Relaxed structures: I4/m Ba2CaWO6(101) on 4H SiC(10-10)

2 cells of Ba2CaWO6(101) on 2 of SiC(10-10), with [1-1-1] along [1-210]; the film is strained by +3.8% and −1.9% in the plane and −0.4% along its normal. The learned potential PET-MAD placed the film on the substrate, for up to three pairs of terminations. DFT then relaxed up to 6 Å on each side of the interface, with the rest of the substrate held and the rest of the film rigid, and the same atoms of each slab alone.

The interface (16 Ba, 56 C, 8 Ca, 48 O, 56 Si and 8 W atoms), relaxed in r2SCAN+rVV10:
192
Lattice="6.1479 0 0 0 10.0628 0 0 0 51.2" pbc="T T F"
C 1.536 0.694 6.772
C 4.61 0.694 6.772
Si 1.536 2.399 6.834
Si 4.61 2.399 6.834
C 3.072 3.258 7.391
C 6.146 3.258 7.391
Si 3.072 9.985 7.382
Si 6.146 9.985 7.382
C 3.071 8.194 7.619
C 6.146 8.194 7.619
Si 3.072 5.066 7.688
Si 6.146 5.066 7.688
C 1.536 5.689 8.425
C 4.61 5.689 8.425
Si 1.535 7.62 8.353
Si 4.609 7.62 8.353
C 3.073 0.627 9.299
C 6.147 0.627 9.299
Si 0 2.467 9.334
Si 3.074 2.467 9.334
Si 1.536 0.002 10.17
Si 4.61 0.002 10.17
C 1.536 3.169 10.158
C 4.61 3.169 10.158
Si 1.537 5.047 10.23
Si 4.611 5.047 10.23
C 1.536 8.179 10.207
C 4.61 8.179 10.207
C 3.073 5.664 11.075
C 6.147 5.664 11.075
Si 0 7.579 11.068
Si 3.074 7.579 11.068
C 1.537 0.625 11.964
C 4.611 0.625 11.964
Si 1.537 2.516 11.964
Si 4.611 2.516 11.964
Si 0 0.001 12.851
Si 3.074 0.001 12.851
C 0 3.147 12.851
C 3.074 3.147 12.851
Si 0 5.033 12.851
Si 3.074 5.033 12.851
C 0 8.178 12.851
C 3.074 8.178 12.851
C 1.537 5.656 13.739
C 4.611 5.656 13.739
Si 1.537 7.548 13.739
Si 4.611 7.548 13.739
C 0 0.625 14.626
C 3.074 0.625 14.626
Si 0 2.516 14.626
Si 3.074 2.516 14.626
Si 1.537 0.001 15.513
Si 4.611 0.001 15.513
C 1.537 3.147 15.513
C 4.611 3.147 15.513
Si 1.537 5.033 15.513
Si 4.611 5.033 15.513
C 1.537 8.178 15.513
C 4.611 8.178 15.513
C 0 5.656 16.401
C 3.074 5.656 16.401
Si 0 7.548 16.401
Si 3.074 7.548 16.401
C 1.537 0.625 17.288
C 4.611 0.625 17.288
Si 1.537 2.516 17.288
Si 4.611 2.516 17.288
Si 0 0.001 18.175
Si 3.074 0.001 18.175
C 0 3.147 18.175
C 3.074 3.147 18.175
Si 0 5.033 18.175
Si 3.074 5.033 18.175
C 0 8.178 18.175
C 3.074 8.178 18.175
C 1.537 5.656 19.063
C 4.611 5.656 19.063
Si 1.537 7.548 19.063
Si 4.611 7.548 19.063
C 0 0.622 19.961
C 3.074 0.632 19.953
Si 0.001 2.537 19.959
Si 3.074 2.542 19.954
C 1.54 3.144 20.82
C 4.609 3.143 20.818
Si 1.549 5.034 20.833
Si 4.6 5.033 20.833
Si 1.546 10.056 20.809
Si 4.603 10.055 20.809
C 1.543 8.185 20.891
C 4.605 8.184 20.891
C 0 5.678 21.666
C 3.075 5.658 21.718
Si 0 7.531 21.76
Si 3.074 7.519 21.811
C 1.549 0.626 22.632
C 4.602 0.628 22.632
Si 1.548 2.562 22.654
Si 4.602 2.564 22.653
Si 0.001 9.967 23.245
C 3.075 3.116 23.444
C 0.001 3.153 23.383
Si 0.001 5.066 23.431
Si 3.076 10.011 23.398
Si 3.074 4.972 23.537
C 6.147 8.2 23.689
C 3.075 8.209 23.795
C 1.529 5.638 24.316
C 4.62 5.627 24.319
Si 1.5 7.429 24.583
Si 4.647 7.414 24.58
Ca 6.139 3.746 25.693
O 4.818 7.745 26.247
O 1.325 7.799 26.246
Ba 6.049 0.477 26.685
Ba 3.055 5.32 26.8
O 3.252 0.496 26.881
O 1.628 2.781 26.87
O 4.499 2.935 26.962
O 0.113 5.433 27.088
W 0.009 7.129 27.727
W 3.067 2.053 27.839
O 6.075 8.87 28.559
O 4.73 6.612 28.837
O 1.437 6.728 28.89
O 1.722 1.256 29.021
O 2.954 3.676 29.025
Ba 3.102 8.931 28.986
O 4.445 1.392 29.112
Ba 0.021 3.65 29.143
Ca 0.006 0.421 30.239
Ca 3.08 5.507 30.225
Ba 3.082 2.125 31.431
Ba 0.008 7.157 31.431
O 0.073 2.29 31.51
O 4.784 4.594 31.527
O 3.147 7.321 31.51
O 1.71 9.626 31.527
O 1.383 4.662 31.567
O 4.457 9.694 31.567
W 0.013 3.82 32.643
W 3.087 8.852 32.643
O 4.788 2.981 33.718
O 1.714 8.012 33.718
O 3.026 0.316 33.781
O 1.394 3.05 33.757
O 6.099 5.347 33.781
O 4.468 8.082 33.757
Ba 0.017 0.482 33.855
Ba 3.091 5.514 33.855
Ca 3.087 2.142 35.051
Ca 0.013 7.174 35.051
Ba 0.009 3.801 36.247
Ba 3.083 8.833 36.247
O 4.786 1.239 36.343
O 3.149 3.966 36.327
O 1.712 6.271 36.343
O 0.075 8.997 36.327
O 1.385 1.307 36.383
O 4.459 6.338 36.383
W 0.015 0.465 37.46
W 3.089 5.497 37.46
O 1.716 4.657 38.534
O 4.79 9.688 38.534
O 6.101 1.992 38.598
O 4.469 4.727 38.574
O 3.027 7.023 38.598
O 1.395 9.758 38.574
Ba 3.093 2.159 38.672
Ba 0.019 7.19 38.672
Ca 0.02 3.854 39.84
Ca 3.103 8.865 39.856
Ba 3.062 5.484 40.975
Ba 0.019 0.493 41.148
O 3.329 0.649 41.12
O 1.698 2.883 41.084
O 4.434 3.151 41.198
O 0.278 5.641 41.245
O 4.736 7.756 41.182
O 1.362 8.135 41.267
W 3.103 2.177 42.306
W 0.051 7.235 42.379
O 1.764 1.253 43.196
Ba 0.062 3.657 43.173
O 4.502 1.577 43.345
O 5.829 8.744 43.333
Ba 3.166 9.061 43.283
O 2.821 3.787 43.38
O 4.986 6.138 43.483
O 1.587 6.691 43.498
Ca 3.149 5.575 44.427

The strained slab of I4/m Ba2CaWO6(101) alone (16 Ba, 8 Ca, 48 O and 8 W atoms), relaxed in r2SCAN+rVV10:
80
Lattice="6.1479 0 0 0 10.0628 0 0 0 32" pbc="T T F"
Ca 6.102 3.8 6.625
O 1.516 2.684 7.554
O 4.271 3.238 7.57
O 3.42 0.631 7.713
O 0.287 5.581 7.677
O 4.753 7.791 7.692
Ba 6.087 0.326 7.793
Ba 3.039 5.71 7.891
O 1.341 8.124 7.852
W 3.053 2.138 8.672
W 6.147 7.202 8.741
O 1.744 1.239 9.787
O 2.829 3.726 9.813
O 4.519 1.615 9.867
O 4.815 6.231 9.856
O 5.922 8.724 9.932
Ba 3.083 8.886 9.918
O 1.407 6.491 9.971
Ba 0.043 3.894 10.079
Ca 0.001 0.506 11.2
Ca 3.084 5.518 11.214
Ba 3.083 2.179 12.38
Ba 0.009 7.211 12.38
O 0.075 2.344 12.459
O 4.786 4.648 12.476
O 1.385 4.716 12.516
O 3.149 7.375 12.459
O 1.712 9.68 12.476
O 4.459 9.748 12.516
W 0.015 3.874 13.592
W 3.089 8.906 13.592
O 3.027 0.37 14.73
O 4.79 3.035 14.666
O 1.395 3.104 14.706
O 6.101 5.401 14.73
O 1.716 8.066 14.666
O 4.469 8.136 14.706
Ba 0.019 0.536 14.804
Ba 3.093 5.568 14.804
Ca 3.089 2.196 16
Ca 0.015 7.228 16
Ba 0.011 3.856 17.196
Ba 3.085 8.887 17.196
O 4.787 1.293 17.292
O 1.386 1.361 17.332
O 3.15 4.02 17.276
O 1.713 6.325 17.292
O 4.46 6.392 17.332
O 0.076 9.051 17.276
W 0.016 0.519 18.409
W 3.09 5.551 18.409
O 6.102 2.046 19.546
O 1.717 4.711 19.483
O 4.471 4.781 19.523
O 3.028 7.077 19.546
O 4.791 9.742 19.483
O 1.397 9.812 19.523
Ba 3.094 2.213 19.62
Ba 0.02 7.244 19.62
Ca 0.021 3.908 20.788
Ca 3.104 8.919 20.805
Ba 3.064 5.538 21.923
O 1.699 2.937 22.033
Ba 0.02 0.547 22.096
O 3.331 0.703 22.069
O 4.436 3.205 22.147
O 4.738 7.81 22.131
O 0.28 5.695 22.194
O 1.363 8.189 22.216
W 3.105 2.231 23.254
W 0.053 7.289 23.328
O 1.765 1.307 24.145
Ba 0.064 3.711 24.122
Ba 3.167 9.115 24.232
O 4.503 1.631 24.294
O 2.822 3.841 24.329
O 5.83 8.798 24.282
O 4.987 6.191 24.432
O 1.588 6.745 24.447
Ca 3.15 5.63 25.376
